Relaxed structures from a DFT study of F on O's site in a stack of orthorhombic Hf0.5Zr0.5O2 between W(001) electrodes

They can include metastable forms and reference structures, such as a clean host or a free molecule. Learned potentials proposed many of the starting structures, and made any amorphous part.

A periodic cell (FHf30O119W78Zr30), relaxed in r2SCAN:
258
Lattice="11.3919 0 0 0.3881 11.6729 0 0.2704 -0.4301 26.0584" pbc="T T T"
W 10.854 2.375 0.088
W 3.949 3.286 0.097
W 8.302 4.206 0.076
W 10.183 6.905 0.059
W 9.482 11.38 0.088
W 8.678 1.974 1.435
W 10.55 4.67 1.441
W 2.802 10.01 1.434
W 7.253 10.928 1.434
W 11.255 0.153 1.458
W 4.238 1.08 1.525
W 1.704 2.868 1.467
W 6.138 3.764 1.456
W 3.589 5.52 1.513
W 7.982 6.47 1.464
W 0.985 7.362 1.469
W 5.434 8.288 1.501
W 9.809 9.132 1.451
W 2.074 0.61 3.097
W 6.478 1.522 3.064
W 10.896 2.424 3.098
W 3.908 3.314 3.13
W 8.335 4.216 3.114
W 1.337 5.092 3.071
W 5.781 6.016 3.081
W 10.172 6.903 3.112
W 3.203 7.781 3.063
W 7.612 8.695 3.095
W 0.636 9.582 3.103
W 5.02 10.479 3.057
W 9.46 11.381 3.093
W 7.244 10.95 4.537
W 11.285 0.167 4.607
W 4.279 1.06 4.604
W 8.695 1.979 4.593
W 1.718 2.859 4.608
W 6.123 3.771 4.601
W 10.511 4.673 4.617
W 3.543 5.55 4.643
W 0.987 7.34 4.628
W 5.404 8.238 4.649
W 9.836 9.138 4.647
W 2.836 10.037 4.599
W 7.968 6.473 4.651
W 6.519 1.574 6.213
W 10.893 2.428 6.202
W 1.29 5.041 6.217
W 5.753 5.952 6.2
W 3.172 7.785 6.206
W 7.635 8.775 6.243
W 0.683 9.61 6.239
W 5.024 10.446 6.194
W 9.457 11.373 6.184
W 2.081 0.595 6.28
W 3.912 3.331 6.268
W 8.274 4.226 6.277
W 10.156 6.884 6.296
W 7.23 11.035 7.481
W 4.334 1.073 7.592
W 11.145 0.139 7.684
W 8.911 1.967 7.693
W 1.701 2.853 7.671
W 6.05 3.795 7.738
W 10.369 4.649 7.736
W 0.992 7.314 7.692
W 2.937 9.972 7.706
W 3.451 5.582 7.825
W 7.896 6.791 7.817
W 5.391 7.884 7.826
W 10.137 9.119 7.898
O 9.875 0.986 9.332
O 1.932 6.169 9.268
O 4.423 6.858 9.293
O 7.148 11.077 9.388
O 4.399 0.966 9.603
O 0.874 2.439 9.635
Hf 2.353 0.723 9.737
O 6.05 3.381 9.728
O 10.974 4.793 9.744
O 3.162 10.328 9.675
O 9.668 9.714 9.791
Hf 7.718 9.167 9.931
Hf 6.346 1.309 10.222
Hf 9.104 5.936 10.191
Hf 10.276 2.822 10.312
Hf 1.732 4.286 10.262
Hf 5.491 5.271 10.35
Hf 4.26 8.782 10.381
Hf 11.015 11.116 10.532
Hf 0.924 7.486 10.551
O 3.564 4.644 11.23
O 6.058 9.184 11.257
O 1.122 -0.079 11.377
O 2.61 2.129 11.431
O 7.907 2.212 11.413
O 10.501 6.905 11.389
O 11.791 9.257 11.414
O 7.366 5.855 11.453
O 9.37 4.317 11.556
O 2.653 8.113 11.574
O 7.451 11.438 11.639
O 4.929 6.919 11.669
O 10.405 1.333 11.816
O 8.32 8.358 11.828
O 0.447 3.54 11.912
O 1.397 5.895 11.867
O 5.23 1.366 12.066
O 3.952 10.384 12.086
O 5.736 4.146 12.244
O 9.95 10.675 12.288
Zr 0.96 1.662 12.688
Zr 4.112 2.933 12.659
Zr 7.666 3.937 12.729
Zr 6.587 7.575 12.72
Zr 2.082 9.959 12.709
Zr 8.5 0.668 12.774
Zr 10.995 5.203 12.836
Zr 3.304 6.286 12.763
Zr 10.113 8.699 12.754
Zr 5.773 11.021 12.75
O 5.953 9.245 13.932
O 1.064 -0.067 13.953
O 2.613 2.091 14
O 7.94 2.315 14.048
O 3.419 4.599 13.963
O 10.406 6.948 13.957
O 0.555 9.093 14.01
O 7.087 -0.222 14.124
O 9.466 4.46 14.051
O 5.016 6.751 14.113
O 2.556 7.305 14.422
O 11.547 2.625 14.476
O 7.057 4.978 14.535
O 7.749 7.561 14.466
O 4.635 0.228 14.577
O 9.756 0.602 14.586
O 5.237 2.903 14.617
O 0.794 5.244 14.555
O 9.506 9.533 14.618
O 3.19 9.878 14.59
Hf 11.196 10.683 15.248
Hf 2.738 0.21 15.304
Hf 6.309 1.349 15.344
Hf 9.679 2.568 15.317
Hf 1.873 3.635 15.293
Hf 5.156 4.892 15.294
Hf 8.741 6.002 15.311
Hf 0.672 7.282 15.289
Hf 4.271 8.327 15.321
Hf 7.584 9.601 15.294
O 0.927 -0.269 16.532
O 2.479 1.902 16.54
O 3.378 4.412 16.534
O 10.309 6.739 16.466
O 5.804 9.078 16.521
O 7.853 2.084 16.593
O 9.372 4.255 16.568
O 4.91 6.579 16.638
O 11.834 8.919 16.632
O 7.316 11.236 16.589
O 0.716 3.65 17.03
O 8.229 8.622 17.026
O 10.061 10.685 16.984
O 5.188 1.342 17.101
O 10.312 1.658 17.065
O 5.828 3.998 17.106
O 7.641 6.01 17.108
O 1.35 6.322 17.051
O 3.13 8.339 17.057
O 3.736 10.973 17.095
Zr 8.624 0.512 17.83
Zr 0.811 1.581 17.847
Zr 11.002 5.183 17.753
Zr 10.076 8.696 17.819
Zr 5.622 11 17.844
Zr 4.106 2.886 17.871
Zr 7.697 3.965 17.878
Zr 3.203 6.338 17.878
Zr 6.525 7.551 17.861
Zr 2.036 9.875 17.903
O 10.418 6.967 18.957
O 7.038 -0.158 19.089
O 1.184 -0.048 19.102
O 2.569 2.194 19.101
O 9.529 4.457 19.122
O 3.533 4.661 19.097
O 5.94 9.335 19.104
O 7.979 2.311 19.192
O 5.079 6.862 19.264
O 0.553 9.165 19.377
O 9.44 9.787 19.431
O 9.786 0.6 19.523
O 0.85 5.253 19.527
O 4.656 0.321 19.628
O 11.514 2.606 19.569
O 7.836 7.671 19.557
O 3.339 9.838 19.62
O 5.271 2.91 19.693
O 7.069 4.964 19.678
O 2.643 7.307 19.65
Hf 0.671 7.211 20.228
Hf 7.591 9.677 20.247
Hf 8.844 6.093 20.31
Hf 2.814 0.059 20.448
Hf 6.426 1.338 20.423
Hf 9.658 2.571 20.402
Hf 1.793 3.641 20.35
Hf 5.136 5.009 20.369
Hf 4.341 8.356 20.613
Hf 11.076 10.727 20.603
O 10.414 6.71 21.431
O 2.532 1.826 21.647
O 3.277 4.439 21.643
O 7.533 11.204 21.576
O 9.457 4.339 21.72
O 6.164 8.943 21.714
O 1.433 11.232 21.674
O 7.922 2.249 21.795
O 10.264 1.072 21.894
O 4.848 6.526 21.887
O 0.561 3.425 22.027
O 5.774 3.923 22.034
O 7.676 6.303 22.01
O 1.323 6.433 21.985
O 10.346 9.573 21.965
O 5.283 1.208 22.144
O 4.087 10.809 22.116
O 3.106 8.288 22.271
Zr 4.153 2.793 22.557
Zr 7.586 4.371 22.709
Zr 0.777 1.346 22.754
Zr 11.187 5.308 22.768
Zr 3.056 6.301 23.048
Zr 6.022 10.964 22.977
Zr 6.384 7.448 23.356
Zr 8.858 1.379 23.49
Zr 2.851 9.87 23.64
O 7.054 0.567 24.039
O 1.511 5.053 24.001
O 8.037 8.483 23.961
Zr 10.194 8.777 23.984
O 0.915 9.204 24.021
F 9.874 11.063 24.007
O 1.909 0.284 24.105
O 6.592 5.467 24.136
O 10.372 6.631 24.093
O 5.194 9.375 24.11
O 10.837 1.877 24.216
O 8.517 3.321 24.191
O 3.806 3.328 24.342
W 6.498 0.773 25.922
W 1.768 5 25.911
W 5.167 10.197 25.934
W 2.418 0.083 26.041
W 5.989 5.813 25.972
W 3.63 7.116 25.98
W 7.864 8.259 26.023
W 0.923 9.156 26.034

A periodic cell (FHf30O119W78Zr30), relaxed in r2SCAN:
258
Lattice="11.3919 0 0 0.3881 11.6729 0 0.2704 -0.4301 26.0584" pbc="T T T"
W 0.665 9.551 0.001
W 10.85 2.336 0.078
W 3.928 3.268 0.114
W 8.31 4.149 0.073
W 10.189 6.879 0.076
W 9.499 11.32 0.051
W 8.683 1.928 1.431
W 10.557 4.626 1.449
W 2.823 9.985 1.44
W 7.269 10.886 1.427
W 11.262 0.124 1.452
W 4.259 1.053 1.509
W 1.709 2.833 1.471
W 6.143 3.728 1.458
W 3.6 5.486 1.528
W 7.99 6.43 1.47
W 1 7.325 1.483
W 5.447 8.253 1.498
W 9.821 9.103 1.458
W 2.082 0.58 3.095
W 6.487 1.489 3.062
W 10.9 2.392 3.096
W 3.915 3.282 3.139
W 8.34 4.18 3.112
W 1.343 5.06 3.077
W 5.789 5.984 3.087
W 10.181 6.868 3.12
W 3.214 7.753 3.067
W 7.619 8.66 3.095
W 0.647 9.551 3.108
W 5.031 10.449 3.055
W 9.47 11.35 3.085
W 7.254 10.92 4.533
W 11.293 0.138 4.604
W 4.287 1.031 4.6
W 8.701 1.948 4.591
W 1.723 2.83 4.611
W 6.129 3.742 4.602
W 10.514 4.643 4.621
W 3.55 5.523 4.65
W 0.994 7.312 4.634
W 9.844 9.11 4.647
W 2.845 10.01 4.602
W 7.975 6.445 4.654
W 5.412 8.211 4.651
W 6.523 1.547 6.212
W 10.898 2.401 6.198
W 1.293 5.015 6.221
W 5.757 5.929 6.205
W 3.177 7.762 6.209
W 7.641 8.751 6.242
W 0.687 9.586 6.243
W 5.03 10.421 6.195
W 9.463 11.349 6.182
W 2.087 0.571 6.281
W 3.916 3.306 6.274
W 8.277 4.199 6.273
W 10.159 6.857 6.301
W 7.237 11.012 7.479
W 4.338 1.051 7.592
W 11.151 0.12 7.681
W 8.919 1.948 7.691
W 1.701 2.835 7.674
W 6.053 3.774 7.739
W 10.367 4.622 7.739
W 0.993 7.292 7.691
W 2.943 9.955 7.708
W 3.451 5.564 7.828
W 7.896 6.769 7.817
W 5.396 7.865 7.832
W 10.132 9.102 7.895
O 9.873 0.977 9.329
O 1.932 6.154 9.269
O 4.423 6.846 9.298
O 7.16 11.074 9.384
O 4.4 0.953 9.603
O 0.866 2.429 9.636
Hf 2.353 0.717 9.738
O 6.046 3.377 9.728
O 10.965 4.783 9.741
O 3.162 10.319 9.675
O 9.668 9.704 9.786
Hf 7.715 9.161 9.932
Hf 6.348 1.308 10.222
Hf 9.104 5.938 10.196
Hf 10.259 2.816 10.319
Hf 1.731 4.271 10.268
Hf 5.495 5.271 10.352
Hf 4.263 8.776 10.384
Hf 0.926 7.48 10.547
Hf 11.015 11.111 10.53
O 3.564 4.646 11.23
O 6.059 9.185 11.257
O 1.123 -0.078 11.373
O 2.605 2.143 11.425
O 7.919 2.215 11.401
O 10.504 6.905 11.395
O 11.79 9.258 11.394
O 7.364 5.859 11.451
O 9.363 4.322 11.557
O 2.65 8.11 11.566
O 7.446 11.445 11.634
O 4.931 6.921 11.679
O 10.405 1.326 11.816
O 8.316 8.349 11.828
O 0.431 3.54 11.906
O 1.396 5.889 11.864
O 5.229 1.376 12.062
O 3.951 10.379 12.088
O 5.735 4.151 12.238
O 9.941 10.673 12.281
Zr 0.955 1.67 12.686
Zr 4.114 2.944 12.662
Zr 7.66 3.951 12.736
Zr 6.587 7.579 12.736
Zr 10.112 8.702 12.749
Zr 2.079 9.958 12.705
Zr 5.772 11.025 12.749
Zr 8.496 0.674 12.773
Zr 10.991 5.204 12.836
Zr 3.3 6.288 12.764
O 1.054 -0.061 13.942
O 5.949 9.251 13.929
O 2.607 2.102 13.997
O 7.93 2.325 14.036
O 9.458 4.468 14.049
O 3.413 4.612 13.969
O 10.386 6.951 13.969
O 0.54 9.101 13.97
O 7.08 -0.215 14.117
O 5.007 6.757 14.131
O 2.539 7.328 14.399
O 11.542 2.634 14.47
O 7.051 4.996 14.536
O 0.786 5.252 14.542
O 7.742 7.574 14.485
O 4.628 0.247 14.562
O 9.74 0.617 14.588
O 5.231 2.925 14.612
O 9.498 9.543 14.614
O 3.175 9.893 14.603
Hf 11.184 10.69 15.233
Hf 2.731 0.243 15.283
Hf 6.301 1.368 15.327
Hf 9.674 2.599 15.306
Hf 1.871 3.655 15.302
Hf 5.14 4.914 15.327
Hf 8.746 6.011 15.328
Hf 0.659 7.291 15.272
Hf 4.255 8.324 15.325
Hf 7.58 9.604 15.303
O 0.912 -0.226 16.519
O 2.464 1.919 16.534
O 3.373 4.398 16.54
O 10.292 6.791 16.516
O 11.824 8.953 16.54
O 5.785 9.091 16.509
O 7.844 2.117 16.572
O 9.377 4.285 16.567
O 7.309 11.263 16.571
O 4.859 6.591 16.68
O 10.299 1.689 17.049
O 0.701 3.676 17.033
O 1.347 6.342 17.018
O 10.053 10.697 16.993
O 5.188 1.365 17.091
O 5.825 4.006 17.112
O 7.617 6.033 17.096
O 3.113 8.354 17.054
O 8.201 8.668 17.07
O 3.738 11.022 17.077
Zr 8.611 0.545 17.795
Zr 0.791 1.626 17.831
Zr 11.047 5.237 17.831
Zr 10.096 8.704 17.808
Zr 2.045 9.903 17.81
Zr 5.623 11.016 17.821
Zr 4.106 2.9 17.873
Zr 7.706 3.987 17.858
Zr 6.481 7.558 17.864
Zr 3.117 6.397 17.993
O 10.427 7.047 19.047
O 7.048 -0.157 19.069
O 1.117 -0.028 19.131
O 2.559 2.199 19.093
O 9.51 4.482 19.124
O 3.547 4.677 19.112
O 0.539 9.251 19.115
O 5.903 9.353 19.079
O 7.973 2.322 19.179
O 5.016 6.91 19.302
O 9.795 0.603 19.469
O 0.865 5.257 19.525
O 9.471 9.755 19.543
O 4.67 0.328 19.61
O 11.504 2.623 19.562
O 7.036 4.985 19.634
O 7.789 7.665 19.56
O 3.307 9.876 19.58
O 5.256 2.908 19.726
O 2.54 7.395 19.71
Hf 7.569 9.674 20.201
Hf 1.789 3.686 20.326
Hf 8.804 6.09 20.296
Hf 2.828 0.085 20.425
Hf 6.433 1.337 20.407
Hf 9.655 2.55 20.393
Hf 5.141 5.037 20.387
Hf 11.266 10.762 20.41
Hf 0.505 7.545 20.491
Hf 4.27 8.41 20.629
O 10.335 6.6 21.485
O 2.561 1.814 21.645
O 11.159 9.107 21.587
O 7.584 11.162 21.574
O 9.449 4.255 21.732
O 3.277 4.446 21.657
O 6.182 8.937 21.709
O 1.484 11.271 21.666
O 7.919 2.192 21.788
O 10.288 1.029 21.86
O 4.835 6.534 21.917
O 0.581 3.387 22.021
O 5.795 3.924 22.032
O 7.638 6.244 21.995
O 1.287 6.399 22.015
O 5.299 1.165 22.134
O 4.106 10.742 22.053
O 3.061 8.275 22.29
Zr 4.179 2.772 22.515
Zr 0.802 1.34 22.747
Zr 7.603 4.317 22.732
Zr 11.189 5.222 22.752
Zr 6.047 10.913 22.944
Zr 3.033 6.276 23.03
Zr 6.393 7.418 23.348
Zr 8.879 1.284 23.457
Zr 2.862 9.871 23.64
O 8.081 8.411 23.95
F 9.893 10.889 23.874
O 7.075 0.488 24.032
O 1.525 4.972 24.018
O 1.937 0.264 24.103
O 10.394 6.498 24.123
Zr 10.264 8.634 24.097
O 0.944 9.192 24.072
O 5.193 9.345 24.095
O 10.83 1.813 24.203
O 8.503 3.217 24.202
O 6.629 5.446 24.154
O 3.861 3.2 24.326
W 6.548 0.709 25.921
W 1.794 4.953 25.91
W 5.183 10.15 25.931
W 2.439 0.059 26.043
W 6.003 5.768 25.984
W 3.633 7.066 25.994
W 7.911 8.208 26.014

A periodic cell (FHf30O119W78Zr30), relaxed in r2SCAN:
258
Lattice="11.3919 0 0 0.3881 11.6729 0 0.2704 -0.4301 26.0584" pbc="T T T"
W 10.865 2.325 0.083
W 3.955 3.25 0.081
W 8.304 4.189 0.066
W 10.167 6.798 0.072
W 9.459 11.388 0.087
W 11.252 0.106 1.442
W 8.676 1.933 1.421
W 6.139 3.74 1.449
W 10.543 4.621 1.447
W 9.807 9.107 1.417
W 2.793 9.959 1.441
W 7.242 10.906 1.424
W 4.219 1.046 1.531
W 1.7 2.836 1.457
W 3.58 5.494 1.504
W 7.973 6.441 1.471
W 0.974 7.327 1.466
W 5.427 8.265 1.505
W 2.068 0.58 3.088
W 6.472 1.494 3.055
W 10.893 2.385 3.095
W 3.903 3.287 3.121
W 8.329 4.192 3.114
W 1.332 5.062 3.07
W 5.773 5.99 3.075
W 10.164 6.877 3.11
W 3.192 7.75 3.065
W 7.612 8.671 3.092
W 0.626 9.549 3.093
W 5.017 10.453 3.057
W 9.454 11.346 3.084
W 7.237 10.924 4.532
W 11.278 0.139 4.599
W 4.273 1.034 4.602
W 8.688 1.951 4.583
W 1.713 2.831 4.604
W 6.115 3.744 4.596
W 10.507 4.644 4.615
W 3.537 5.523 4.639
W 0.979 7.311 4.627
W 5.395 8.211 4.647
W 9.83 9.113 4.637
W 2.829 10.01 4.596
W 7.96 6.446 4.651
W 6.513 1.549 6.208
W 10.887 2.403 6.199
W 1.284 5.016 6.214
W 5.745 5.927 6.197
W 3.164 7.76 6.205
W 7.629 8.753 6.238
W 0.677 9.586 6.233
W 5.014 10.422 6.194
W 9.451 11.348 6.179
W 2.076 0.572 6.275
W 3.905 3.308 6.263
W 8.266 4.2 6.275
W 10.147 6.859 6.291
W 7.222 11.01 7.476
W 4.33 1.053 7.592
W 11.143 0.122 7.68
W 8.9 1.943 7.685
W 1.692 2.829 7.672
W 6.043 3.776 7.735
W 10.362 4.632 7.733
W 0.978 7.295 7.693
W 2.928 9.951 7.705
W 3.44 5.568 7.821
W 7.887 6.77 7.819
W 5.388 7.864 7.825
W 10.133 9.101 7.894
O 9.864 0.974 9.33
O 1.926 6.151 9.27
O 4.413 6.845 9.292
O 7.155 11.066 9.383
O 4.401 0.946 9.605
O 0.861 2.424 9.643
Hf 2.349 0.712 9.728
O 6.037 3.376 9.732
O 10.974 4.781 9.743
O 3.153 10.313 9.678
O 9.672 9.7 9.792
Hf 7.72 9.158 9.924
Hf 6.348 1.307 10.204
Hf 9.113 5.934 10.183
Hf 10.262 2.817 10.304
Hf 1.73 4.269 10.258
Hf 5.498 5.274 10.339
Hf 4.265 8.777 10.373
Hf 0.929 7.481 10.549
Hf 11.017 11.108 10.517
O 3.565 4.646 11.229
O 6.061 9.188 11.258
O 1.122 -0.079 11.38
O 2.611 2.136 11.421
O 7.914 2.221 11.404
O 10.508 6.903 11.399
O 11.798 9.254 11.41
O 7.375 5.858 11.459
O 9.378 4.322 11.561
O 2.659 8.111 11.578
O 7.455 11.447 11.631
O 4.937 6.92 11.664
O 10.406 1.335 11.815
O 8.324 8.362 11.832
O 0.45 3.544 11.923
O 1.401 5.895 11.877
O 5.235 1.373 12.07
O 3.954 10.391 12.09
O 5.738 4.157 12.249
O 9.956 10.675 12.289
Zr 4.114 2.939 12.648
Zr 0.961 1.666 12.678
Zr 7.669 3.945 12.722
Zr 6.594 7.576 12.713
Zr 10.12 8.701 12.749
Zr 2.085 9.962 12.7
Zr 5.779 11.026 12.74
Zr 8.506 0.675 12.762
Zr 10.998 5.208 12.834
Zr 3.308 6.287 12.754
O 5.95 9.249 13.933
O 1.065 -0.062 13.956
O 2.618 2.093 13.993
O 7.936 2.319 14.039
O 3.417 4.602 13.963
O 10.404 6.953 13.974
O 0.563 9.091 14.006
O 7.091 -0.22 14.116
O 9.47 4.465 14.056
O 5.021 6.753 14.108
O 2.565 7.304 14.435
O 11.554 2.635 14.484
O 7.068 4.986 14.546
O 7.749 7.569 14.471
O 4.64 0.234 14.581
O 9.758 0.615 14.581
O 5.237 2.916 14.622
O 0.792 5.255 14.572
O 9.514 9.54 14.616
O 3.191 9.888 14.597
Hf 11.201 10.694 15.234
Hf 2.741 0.223 15.296
Hf 6.313 1.359 15.328
Hf 9.677 2.585 15.304
Hf 1.878 3.643 15.286
Hf 5.162 4.905 15.285
Hf 8.75 6.016 15.314
Hf 0.682 7.286 15.293
Hf 4.284 8.338 15.307
Hf 7.59 9.607 15.284
O 0.929 -0.255 16.545
O 2.477 1.919 16.531
O 3.382 4.437 16.533
O 10.313 6.754 16.496
O 5.806 9.099 16.523
O 7.852 2.104 16.584
O 9.381 4.27 16.578
O 4.927 6.6 16.639
O 11.842 8.932 16.626
O 7.325 11.251 16.581
O 10.317 1.678 17.049
O 0.729 3.67 17.048
O 8.234 8.636 17.024
O 10.068 10.699 16.963
O 5.193 1.36 17.093
O 5.83 4.026 17.112
O 7.65 6.033 17.119
O 1.351 6.339 17.09
O 3.137 8.353 17.053
O 3.732 10.999 17.107
Zr 8.619 0.527 17.797
Zr 0.808 1.599 17.838
Zr 11.006 5.193 17.773
Zr 10.086 8.707 17.809
Zr 5.63 11.019 17.834
Zr 4.115 2.905 17.857
Zr 7.699 3.998 17.884
Zr 3.222 6.358 17.871
Zr 6.532 7.577 17.869
Zr 2.049 9.882 17.888
O 10.426 6.985 19.014
O 7.04 -0.11 19.08
O 2.578 2.193 19.083
O 9.523 4.491 19.132
O 3.516 4.68 19.104
O 5.965 9.368 19.099
O 1.139 -0.037 19.152
O 7.988 2.342 19.186
O 5.08 6.89 19.281
O 0.553 9.182 19.355
O 9.445 9.867 19.366
O 9.815 0.654 19.469
O 4.657 0.339 19.623
O 11.522 2.635 19.559
O 0.811 5.265 19.606
O 2.639 7.325 19.647
O 7.863 7.71 19.568
O 3.344 9.846 19.609
O 5.28 2.944 19.676
O 7.082 5.015 19.698
Hf 0.703 7.238 20.234
Hf 7.616 9.723 20.235
Hf 1.82 3.635 20.336
Hf 8.856 6.139 20.34
Hf 6.426 1.371 20.423
Hf 9.659 2.607 20.388
Hf 5.133 5.029 20.382
Hf 2.837 0.057 20.452
Hf 11.113 10.818 20.492
Hf 4.349 8.387 20.649
O 2.527 1.826 21.631
O 3.279 4.444 21.642
O 10.369 6.951 21.588
O 7.532 11.241 21.57
O 9.491 4.405 21.696
O 6.19 8.956 21.7
O 1.435 11.158 21.723
O 10.271 1.048 21.849
O 7.95 2.273 21.78
O 10.231 9.641 21.821
O 4.85 6.551 21.917
O 0.561 3.407 22.02
O 5.783 3.928 22.032
O 7.693 6.324 22.027
O 1.306 6.47 22.004
O 5.264 1.224 22.126
O 4.083 10.778 22.099
O 3.073 8.306 22.265
Zr 4.147 2.806 22.572
Zr 0.759 1.353 22.74
Zr 7.603 4.371 22.715
Zr 11.239 5.263 22.747
Zr 6.006 10.963 22.969
Zr 3.058 6.33 23.101
Zr 6.397 7.449 23.366
Zr 8.849 1.324 23.481
Zr 10.18 8.482 23.457
Zr 2.621 9.937 23.543
O 0.697 9.173 23.946
O 7.031 0.565 24.03
O 1.507 5.037 23.99
O 8.151 8.45 23.973
F 9.834 10.975 24.03
O 1.897 0.339 24.08
O 6.599 5.454 24.127
O 10.327 6.449 24.115
O 5.391 9.339 24.134
O 10.818 1.833 24.2
O 8.517 3.286 24.175
O 3.781 3.355 24.349
W 6.454 0.766 25.916
W 1.753 4.964 25.923
W 5.168 10.184 25.911
W 2.405 -0.01 26.008
W 5.986 5.81 25.964
W 3.618 7.111 25.967
W 7.845 8.22 26.037
W 0.962 9.105 25.993
